Relaxed structures: R-3m CuCrO2(1-102) on Cmcm BaZnOS(010)

4 cells of CuCrO2(1-102) on 3 of BaZnOS(010), with [1-10-1] along [001]; the film is strained by +2.2% and −0.7% in the plane and −0.7% along its normal. The learned potential PET-MAD placed the film on the substrate, for up to three pairs of terminations. DFT then relaxed up to 6 Å on each side of the interface, with the rest of the substrate held and the rest of the film rigid, and the same atoms of each slab alone.

The interface (18 Ba, 32 Cr, 32 Cu, 82 O, 18 S and 18 Zn atoms), relaxed in r2SCAN+rVV10:
200
Lattice="0 6.0943 0 -11.7958 0 0 0 0 50.4" pbc="T T F"
S -9.831 1.525 6.559
S -5.899 1.525 6.559
S -1.967 1.525 6.559
Zn -7.866 1.521 7.726
Zn -3.934 1.521 7.726
Zn -0.002 1.521 7.726
Ba -9.829 4.568 7.726
Ba -5.896 4.568 7.726
Ba -1.965 4.568 7.726
O -7.868 3.073 9.02
O -3.936 3.073 9.02
O -0.004 3.073 9.02
O -7.867 6.058 9.01
O -3.935 6.058 9.01
O -0.003 6.058 9.01
Zn -7.864 4.57 10.309
Zn -3.932 4.57 10.309
Zn 0 4.57 10.309
Ba -9.826 1.526 10.364
Ba -5.894 1.526 10.364
Ba -1.962 1.526 10.364
S -9.83 4.571 11.504
S -5.898 4.571 11.504
S -1.966 4.571 11.504
S -7.864 1.524 12.956
S -3.932 1.524 12.956
S 0 1.524 12.956
Ba -7.864 4.571 14.068
Ba -3.932 4.571 14.068
Ba 0 4.571 14.068
Zn -9.83 1.524 14.176
Zn -5.898 1.524 14.176
Zn -1.966 1.524 14.176
O -9.83 0 15.439
O -5.898 0 15.439
O -1.966 0 15.439
O -9.83 3.047 15.439
O -5.898 3.047 15.439
O -1.966 3.047 15.439
Zn -9.83 4.571 16.703
Zn -5.898 4.571 16.703
Zn -1.966 4.571 16.703
Ba -7.864 1.524 16.811
Ba -3.932 1.524 16.811
Ba 0 1.524 16.811
S -7.864 4.571 17.923
S -3.932 4.571 17.923
S 0 4.571 17.923
S -9.825 1.504 19.357
S -5.899 1.496 19.427
S -1.969 1.506 19.353
Ba -9.833 4.548 20.47
Ba -5.897 4.541 20.522
Ba -1.962 4.55 20.467
Zn -7.893 1.49 20.626
Zn -3.901 1.493 20.622
Zn -0.001 1.499 20.576
O -0.001 3.008 21.824
O 0 6.089 21.84
O -7.893 2.997 21.887
O -3.9 3.001 21.88
O -7.912 6.086 21.917
O -3.881 6.09 21.912
Zn -0.002 4.543 23.037
Zn -7.907 4.526 23.113
Zn -3.884 4.529 23.106
Ba -9.876 1.506 23.333
Ba -5.895 1.494 23.276
Ba -1.921 1.51 23.334
S -5.891 4.536 24.236
S -9.903 4.547 24.287
S -1.895 4.551 24.286
O -0.015 2.026 25.741
O -8.834 1.952 25.873
O -2.995 1.958 25.865
O -5.915 1.87 25.993
Cr -10.311 3.228 26.355
Cr -1.516 3.23 26.353
Cu -8.822 0.189 26.544
Cu -3.006 0.194 26.539
Cu -0.015 0.266 26.461
Cr -7.363 3.087 26.503
Cr -4.469 3.095 26.494
Cu -5.916 0.105 26.602
O -8.802 4.422 26.949
O -3.027 4.427 26.944
O -0.015 4.488 26.873
O -5.917 4.359 27.037
O -10.352 2.687 28.274
O -1.477 2.688 28.272
O -7.404 2.643 28.382
O -4.424 2.645 28.375
Cu -7.398 0.836 28.823
Cu -4.429 0.838 28.819
Cu -10.35 0.879 28.767
Cu -1.479 0.88 28.765
Cr -8.874 3.916 28.836
Cr -2.955 3.917 28.833
Cr -0.016 3.942 28.787
Cr -5.914 3.888 28.891
O -7.388 5.143 29.331
O -4.44 5.145 29.33
O -10.337 5.18 29.306
O -1.492 5.18 29.306
O -0.017 3.439 30.73
O -8.87 3.435 30.764
O -5.914 3.431 30.805
O -2.959 3.435 30.762
Cu -8.864 1.639 31.24
Cu -5.915 1.639 31.24
Cu -2.966 1.639 31.24
Cu -0.017 1.639 31.24
Cr -10.338 4.686 31.24
Cr -7.389 4.686 31.24
Cr -4.44 4.686 31.24
Cr -1.491 4.686 31.24
O -8.863 5.932 31.736
O -5.914 5.932 31.736
O -2.965 5.932 31.736
O -0.016 5.932 31.736
O -10.338 4.152 33.157
O -7.389 4.152 33.157
O -4.44 4.152 33.157
O -1.491 4.152 33.157
Cu -10.338 2.351 33.654
Cu -7.389 2.351 33.654
Cu -4.44 2.351 33.654
Cu -1.491 2.351 33.654
Cr -8.863 5.398 33.654
Cr -5.914 5.398 33.654
Cr -2.965 5.398 33.654
Cr -0.016 5.398 33.654
O -10.338 0.55 34.15
O -7.389 0.55 34.15
O -4.44 0.55 34.15
O -1.491 0.55 34.15
O -8.863 4.864 35.571
O -5.914 4.864 35.571
O -2.966 4.864 35.571
O -0.017 4.864 35.571
Cr -10.338 0.016 36.067
Cr -7.389 0.016 36.067
Cr -4.44 0.016 36.067
Cr -1.491 0.016 36.067
Cu -8.864 3.063 36.068
Cu -5.915 3.063 36.068
Cu -2.966 3.063 36.068
Cu -0.017 3.063 36.068
O -8.863 1.262 36.563
O -5.914 1.262 36.563
O -2.965 1.262 36.563
O -0.016 1.262 36.563
O -10.338 5.576 37.985
O -7.389 5.576 37.985
O -4.44 5.576 37.985
O -1.491 5.576 37.985
Cr -8.863 0.728 38.481
Cr -5.914 0.728 38.481
Cr -2.965 0.728 38.481
Cr -0.016 0.728 38.481
Cu -10.338 3.776 38.481
Cu -7.389 3.776 38.481
Cu -4.44 3.776 38.481
Cu -1.491 3.776 38.481
O -10.338 1.974 38.977
O -7.389 1.974 38.977
O -4.44 1.974 38.977
O -1.491 1.974 38.977
O -8.864 0.303 40.424
O -5.915 0.303 40.424
O -2.966 0.303 40.424
O -0.017 0.303 40.424
Cr -10.338 1.532 40.918
Cr -7.389 1.532 40.918
Cr -4.441 1.532 40.918
Cr -1.492 1.532 40.918
Cu -8.862 4.597 40.871
Cu -5.913 4.597 40.871
Cu -2.964 4.597 40.871
Cu -0.015 4.597 40.871
O -8.862 2.79 41.321
O -5.913 2.79 41.321
O -2.964 2.79 41.321
O -0.015 2.79 41.321
O -10.34 1.186 42.918
O -7.391 1.186 42.918
O -4.442 1.186 42.918
O -1.493 1.186 42.918
Cr -8.861 2.575 43.241
Cr -5.912 2.575 43.241
Cr -2.963 2.575 43.241
Cr -0.014 2.575 43.241
Cu -10.336 5.421 43.266
Cu -7.387 5.421 43.266
Cu -4.438 5.421 43.266
Cu -1.489 5.421 43.266
O -10.335 3.622 43.787
O -7.386 3.622 43.787
O -4.437 3.622 43.787
O -1.488 3.622 43.787

The strained slab of R-3m CuCrO2(1-102) alone (32 Cr, 32 Cu and 64 O atoms), relaxed in r2SCAN+rVV10:
128
Lattice="0 6.0943 0 -11.7958 0 0 0 0 32" pbc="T T F"
O -8.864 1.803 7.192
O -5.915 1.803 7.192
O -2.966 1.803 7.192
O -0.017 1.803 7.192
Cu -8.864 0.035 7.681
Cu -5.915 0.035 7.681
Cu -2.966 0.035 7.681
Cu -0.017 0.035 7.681
Cr -10.338 2.932 7.655
Cr -7.389 2.932 7.655
Cr -4.44 2.932 7.655
Cr -1.492 2.932 7.655
O -8.865 4.29 7.994
O -5.916 4.29 7.994
O -2.967 4.29 7.994
O -0.018 4.29 7.994
O -10.339 2.657 9.547
O -7.389 2.657 9.547
O -4.441 2.657 9.547
O -1.492 2.657 9.547
Cu -10.339 0.848 9.97
Cu -7.389 0.848 9.97
Cu -4.441 0.848 9.97
Cu -1.492 0.848 9.97
Cr -8.864 3.921 9.96
Cr -5.915 3.921 9.96
Cr -2.966 3.921 9.96
Cr -0.017 3.921 9.96
O -10.338 5.157 10.442
O -7.389 5.157 10.442
O -4.441 5.157 10.442
O -1.492 5.157 10.442
O -8.864 3.469 11.895
O -5.915 3.469 11.895
O -2.966 3.469 11.895
O -0.017 3.469 11.895
Cu -8.864 1.669 12.379
Cu -5.915 1.669 12.379
Cu -2.966 1.669 12.379
Cu -0.017 1.669 12.379
Cr -10.338 4.716 12.378
Cr -7.389 4.716 12.378
Cr -4.44 4.716 12.378
Cr -1.491 4.716 12.378
O -8.863 5.963 12.874
O -5.915 5.963 12.874
O -2.966 5.963 12.874
O -0.017 5.963 12.874
O -10.338 4.182 14.295
O -7.389 4.182 14.295
O -4.44 4.182 14.295
O -1.491 4.182 14.295
Cu -10.338 2.382 14.792
Cu -7.389 2.382 14.792
Cu -4.441 2.382 14.792
Cu -1.492 2.382 14.792
Cr -8.864 5.429 14.791
Cr -5.915 5.429 14.791
Cr -2.966 5.429 14.791
Cr -0.017 5.429 14.791
O -10.338 0.581 15.288
O -7.389 0.581 15.288
O -4.44 0.581 15.288
O -1.491 0.581 15.288
O -8.864 4.895 16.709
O -5.915 4.895 16.709
O -2.966 4.895 16.709
O -0.017 4.895 16.709
Cr -10.338 0.046 17.205
Cr -7.389 0.046 17.205
Cr -4.44 0.046 17.205
Cr -1.491 0.046 17.205
Cu -8.864 3.094 17.206
Cu -5.915 3.094 17.206
Cu -2.966 3.094 17.206
Cu -0.017 3.094 17.206
O -8.863 1.293 17.701
O -5.915 1.293 17.701
O -2.966 1.293 17.701
O -0.017 1.293 17.701
O -10.338 5.607 19.123
O -7.389 5.607 19.123
O -4.44 5.607 19.123
O -1.491 5.607 19.123
Cr -8.864 0.759 19.619
Cr -5.915 0.759 19.619
Cr -2.966 0.759 19.619
Cr -0.017 0.759 19.619
Cu -10.338 3.806 19.619
Cu -7.389 3.806 19.619
Cu -4.441 3.806 19.619
Cu -1.492 3.806 19.619
O -10.338 2.005 20.115
O -7.389 2.005 20.115
O -4.44 2.005 20.115
O -1.491 2.005 20.115
O -8.864 0.333 21.562
O -5.915 0.333 21.562
O -2.966 0.333 21.562
O -0.017 0.333 21.562
Cu -8.862 4.628 22.009
Cu -5.913 4.628 22.009
Cu -2.964 4.628 22.009
Cu -0.015 4.628 22.009
Cr -10.339 1.562 22.056
Cr -7.39 1.562 22.056
Cr -4.441 1.562 22.056
Cr -1.492 1.562 22.056
O -8.863 2.821 22.458
O -5.914 2.821 22.458
O -2.965 2.821 22.458
O -0.016 2.821 22.458
O -10.34 1.216 24.056
O -7.391 1.216 24.056
O -4.442 1.216 24.056
O -1.493 1.216 24.056
Cr -8.861 2.605 24.379
Cr -5.912 2.605 24.379
Cr -2.963 2.605 24.379
Cr -0.014 2.605 24.379
Cu -10.336 5.451 24.404
Cu -7.387 5.451 24.404
Cu -4.438 5.451 24.404
Cu -1.489 5.451 24.404
O -10.335 3.652 24.925
O -7.386 3.652 24.925
O -4.437 3.652 24.925
O -1.488 3.652 24.925
